Relaxed surfaces of BaLa3Au4Cu20 (Pm)

Miller indices refer to the conventional cell with roughly a = 8.2 Å, b = 5.1 Å, c = 10.3 Å, beta = 90.0°. A slab's termination, or an adsorbate's site, needn't be the most stable one. Unless it was free, the lattice is the bulk crystal's, which may come from another functional.

A (010) slab with Au2Ba3Cu38La5 beyond the crystal's formula (Au14Ba6Cu98La14), relaxed in PBEsol:
132
Lattice="10.3434 0 0 -0.0179 16.5282 0 0 0 25.855" pbc="T T F"
Ba 4.426 2.109 7.489
Ba 4.431 10.369 7.479
Cu 9.093 8.972 7.783
Cu 9.201 0.675 7.884
Cu 10.158 3.081 7.931
Cu 10.1 11.448 7.921
Cu 7.759 2.701 8.048
Cu 6.303 4.797 8.015
La 0.603 6.288 8.016
Cu 5.382 7.194 7.969
Cu 6.268 13.092 8.004
La 0.593 14.577 8.022
Cu 5.35 15.49 7.985
Cu 7.805 6.816 8.079
Cu 7.708 10.995 8.05
Cu 7.78 15.093 8.071
Au 1.288 9.345 8.197
Cu 1.263 1.104 8.384
Cu 3.836 5.312 8.372
Cu 3.809 13.601 8.372
Cu 7.063 0.586 9.084
Cu 1.889 3.602 9.091
Cu 8.513 4.705 9.101
Cu 3.24 7.68 9.109
Cu 7.046 8.848 9.076
Cu 1.881 11.912 9.081
Cu 8.477 12.992 9.105
Cu 3.19 15.973 9.099
Cu 4.04 3.599 10.194
Cu 4.025 11.878 10.19
Cu 4.982 0.781 10.264
Cu 4.979 9.046 10.269
Cu 2.623 1.531 10.37
Au 6.598 2.959 10.398
Cu 0.188 4.839 10.448
Cu 2.55 5.639 10.423
Cu 2.629 9.799 10.397
La 9.647 10.203 10.422
Au 6.584 11.224 10.413
Cu 0.164 13.096 10.438
Cu 2.525 13.92 10.431
Cu 1.139 16.076 10.43
La 9.661 1.955 10.455
La 5.846 6.123 10.477
Au 8.968 7.059 10.494
Cu 1.166 7.778 10.457
La 5.829 14.391 10.479
Au 8.948 15.329 10.491
Cu 7.091 0.536 11.635
Cu 7.091 8.797 11.63
Cu 1.973 3.584 11.656
Cu 8.42 4.649 11.66
Cu 3.274 7.739 11.657
Cu 1.952 11.852 11.651
Cu 8.407 12.91 11.661
Cu 3.245 16.01 11.656
Cu 9.187 0.442 12.928
Au 1.412 1.164 12.928
Ba 4.56 2.2 12.928
Cu 7.825 2.601 12.928
Cu 10.224 3.412 12.928
Cu 6.34 4.629 12.928
Au 3.728 5.368 12.928
La 0.652 6.285 12.928
Cu 7.727 6.745 12.928
Cu 5.353 7.513 12.928
Cu 9.186 8.722 12.928
Au 1.407 9.428 12.928
Ba 4.548 10.465 12.928
Cu 7.815 10.862 12.928
Cu 10.204 11.652 12.928
Cu 6.326 12.89 12.928
Au 3.709 13.634 12.928
La 0.631 14.545 12.928
Cu 7.704 15.005 12.928
Cu 5.328 15.78 12.928
Cu 7.091 0.536 14.22
Cu 1.973 3.584 14.199
Cu 8.42 4.649 14.195
Cu 3.274 7.739 14.198
Cu 7.091 8.797 14.225
Cu 1.952 11.852 14.204
Cu 8.407 12.91 14.194
Cu 3.245 16.01 14.199
La 9.661 1.955 15.4
Cu 0.188 4.839 15.407
Cu 2.55 5.639 15.432
La 5.846 6.123 15.378
Au 8.968 7.059 15.361
Cu 1.166 7.778 15.398
La 9.647 10.203 15.433
Au 6.584 11.224 15.442
Cu 0.164 13.096 15.417
Cu 2.525 13.92 15.424
La 5.829 14.391 15.376
Au 8.948 15.329 15.364
Cu 1.139 16.076 15.425
Cu 2.623 1.531 15.485
Au 6.598 2.959 15.457
Cu 2.629 9.799 15.458
Cu 4.982 0.781 15.591
Cu 4.979 9.046 15.586
Cu 4.04 3.599 15.661
Cu 4.025 11.878 15.665
Cu 3.24 7.68 16.746
Cu 8.477 12.992 16.75
Cu 7.063 0.586 16.771
Cu 1.889 3.602 16.764
Cu 8.513 4.705 16.754
Cu 7.046 8.848 16.779
Cu 1.881 11.912 16.774
Cu 3.19 15.973 16.756
Cu 1.263 1.104 17.471
Cu 3.836 5.312 17.483
Cu 3.809 13.601 17.483
Au 1.288 9.345 17.658
Cu 7.759 2.701 17.807
Cu 6.303 4.797 17.84
La 0.603 6.288 17.839
Cu 7.805 6.816 17.776
Cu 7.708 10.995 17.805
La 0.593 14.577 17.833
Cu 7.78 15.093 17.784
Cu 10.158 3.081 17.924
Cu 5.382 7.194 17.886
Cu 10.1 11.448 17.934
Cu 6.268 13.092 17.851
Cu 5.35 15.49 17.87
Cu 9.201 0.675 17.971
Cu 9.093 8.972 18.072
Ba 4.426 2.109 18.366
Ba 4.431 10.369 18.376

A (010) slab with Au8BaLa beyond the crystal's formula (Au16Ba3Cu40La7), relaxed in PBEsol:
66
Lattice="8.2641 0 0 0.0112 10.3434 0 0 0 25.855" pbc="T T F"
Ba 6.1 4.445 7.414
Au 7.545 9.122 7.491
Au 3.339 6.341 7.578
Au 4.904 10.145 7.736
La 1.914 0.629 7.98
Cu 0.887 5.387 7.968
Cu 5.495 7.627 8.015
Cu 1.38 7.863 8.065
Au 7.175 1.436 8.157
Au 2.92 3.683 8.158
Cu 4.654 1.926 9.14
Cu 0.536 3.239 9.147
Cu 7.644 7.06 9.076
Cu 3.514 8.434 9.148
Cu 7.512 5.001 10.244
Cu 4.7 4.04 10.299
Cu 3.444 0.169 10.436
Cu 6.754 2.632 10.432
La 2.218 5.844 10.397
La 6.38 9.671 10.353
Cu 0.493 1.167 10.502
Cu 2.63 2.528 10.475
Au 5.366 6.608 10.472
Au 1.251 8.975 10.533
Cu 7.821 7.11 11.623
Cu 4.713 1.932 11.668
Cu 0.567 3.307 11.667
Cu 3.698 8.411 11.661
La 2.043 0.654 12.928
Au 7.147 1.415 12.928
Au 2.96 3.733 12.928
Ba 6.15 4.562 12.928
Cu 0.872 5.39 12.928
Cu 3.685 6.324 12.928
Cu 1.602 7.735 12.928
Cu 5.753 7.827 12.928
Cu 7.859 9.203 12.928
Cu 4.979 10.183 12.928
Cu 4.713 1.932 14.187
Cu 0.567 3.307 14.188
Cu 7.821 7.11 14.232
Cu 3.698 8.411 14.194
Au 1.251 8.975 15.322
Cu 3.444 0.169 15.419
Cu 0.493 1.167 15.353
Cu 2.63 2.528 15.38
Cu 6.754 2.632 15.423
Au 5.366 6.608 15.383
La 2.218 5.844 15.458
La 6.38 9.671 15.502
Cu 4.7 4.04 15.556
Cu 7.512 5.001 15.611
Cu 4.654 1.926 16.715
Cu 0.536 3.239 16.708
Cu 3.514 8.434 16.707
Cu 7.644 7.06 16.779
Au 7.175 1.436 17.698
Au 2.92 3.683 17.697
Cu 5.495 7.627 17.84
Cu 1.38 7.863 17.79
La 1.914 0.629 17.875
Cu 0.887 5.387 17.887
Au 4.904 10.145 18.119
Au 3.339 6.341 18.277
Ba 6.1 4.445 18.441
Au 7.545 9.122 18.364

A (010) slab with Au8BaLa beyond the crystal's formula (Au16Ba3Cu40La7), relaxed in PBEsol:
66
Lattice="8.2641 0 0 0.0112 10.3434 0 0 0 25.855" pbc="T T F"
Ba 6.059 4.405 7.353
Au 7.505 9.148 7.512
Au 3.397 6.375 7.567
Au 0.775 5.383 7.793
Cu 5.033 10.118 7.91
La 1.93 0.619 7.989
Cu 5.5 7.679 8.041
Cu 1.396 7.923 8.032
Au 2.976 3.656 8.141
Au 7.119 1.416 8.178
Cu 4.654 1.866 9.119
Cu 0.536 3.194 9.149
Cu 7.644 7.127 9.131
Cu 3.534 8.503 9.103
Cu 7.46 4.99 10.234
Cu 4.726 4.025 10.261
Cu 3.456 0.168 10.43
Cu 6.757 2.618 10.445
La 2.219 5.842 10.368
La 6.374 9.675 10.388
Cu 0.506 1.157 10.502
Cu 2.636 2.534 10.467
Au 5.348 6.606 10.479
Au 1.255 8.962 10.521
Cu 7.819 7.092 11.634
Cu 4.708 1.94 11.668
Cu 0.565 3.314 11.66
Cu 3.687 8.406 11.654
La 2.042 0.655 12.928
Au 7.146 1.413 12.928
Au 2.954 3.729 12.928
Ba 6.14 4.562 12.928
Cu 0.899 5.39 12.928
Cu 3.669 6.324 12.928
Cu 1.601 7.732 12.928
Cu 5.743 7.827 12.928
Cu 7.864 9.194 12.928
Cu 4.943 10.188 12.928
Cu 4.708 1.94 14.187
Cu 0.565 3.314 14.195
Cu 7.819 7.092 14.221
Cu 3.687 8.406 14.201
Au 1.255 8.962 15.334
Cu 3.456 0.168 15.425
Cu 0.506 1.157 15.353
Cu 2.636 2.534 15.388
Cu 6.757 2.618 15.41
Au 5.348 6.606 15.376
La 2.219 5.842 15.487
La 6.374 9.675 15.467
Cu 4.726 4.025 15.594
Cu 7.46 4.99 15.621
Cu 4.654 1.866 16.736
Cu 0.536 3.194 16.706
Cu 7.644 7.127 16.724
Cu 3.534 8.503 16.752
Au 7.119 1.416 17.677
Au 2.976 3.656 17.714
Cu 5.5 7.679 17.814
Cu 1.396 7.923 17.823
La 1.93 0.619 17.866
Cu 5.033 10.118 17.945
Au 0.775 5.383 18.063
Au 3.397 6.375 18.288
Au 7.505 9.148 18.343
Ba 6.059 4.405 18.502
